Rb2PdO2 (Cmc21)

The starting structure is a guess, made by putting other elements into a known structure and scaling its cell.

We optimised the atoms and lattice with plane-wave HSE06 in our DFT code, keeping the symmetry. For comparison we relaxed it with r2SCAN (our DFT code) and the machine-learned potential SevenNet-0.

Computing times, on virtual CPUs of a shared AMD EPYC server
Method | k-points | One run
HSE06 (our DFT code) | 9×9×3 | 69 s on 6 CPUs
r2SCAN (our DFT code) | 9×9×3 | 1.6 min on 1 CPU
r2SCAN+D3(BJ) (our DFT code) | 9×9×3 | 62 s on 1 CPU
r2SCAN-L (VASP) | 9×9×3 | not given
MS1 (VASP) | 9×9×3 | not given
SevenNet-0 | n/a | under 1 s on 1 CPU
One run is the wall time to compute the 10-atom cell from scratch, at fixed geometry with those k-points, plus any analysis of its bands, orbitals and charges, which differs between methods.

The crystal is orthorhombic (Cmc21). Its primitive cell in JSON:
{"lattice_angstrom": [[1.5911, -5.7196, 0.0], [1.5911, 5.7196, 0.0], [0.0, 0.0, 10.1337]], "species": ["O", "O", "O", "O", "Rb", "Rb", "Rb", "Rb", "Pd", "Pd"], "fractional": [[0.9637, 0.0363, 0.2617], [0.0363, 0.9637, 0.7617], [0.7942, 0.2058, 0.4364], [0.2058, 0.7942, 0.9364], [0.8966, 0.1034, 0.9987], [0.1034, 0.8966, 0.4987], [0.6477, 0.3523, 0.1789], [0.3523, 0.6477, 0.6789], [0.6224, 0.3776, 0.8466], [0.3776, 0.6224, 0.3466]]}

At 0 K, PBEsol in our DFT code finds no imaginary vibration at the zone centre, though SevenNet-0 finds a vibration that is very soft or unstable.

Band gap (eV): HSE06 gives 3.07, r2SCAN gives 1.53
Formation energy (eV/atom): HSE06 gives −0.973, r2SCAN gives −1.109, SevenNet-0 gives −0.939
Volume per atom (Å³): HSE06 gives 18.44, r2SCAN gives 18.36, SevenNet-0 gives 19.64
Harmonic-mean electron mass (m_e): r2SCAN gives 2.378
Harmonic-mean hole mass (m_e): r2SCAN gives 2.24

In HSE06 the gap is direct.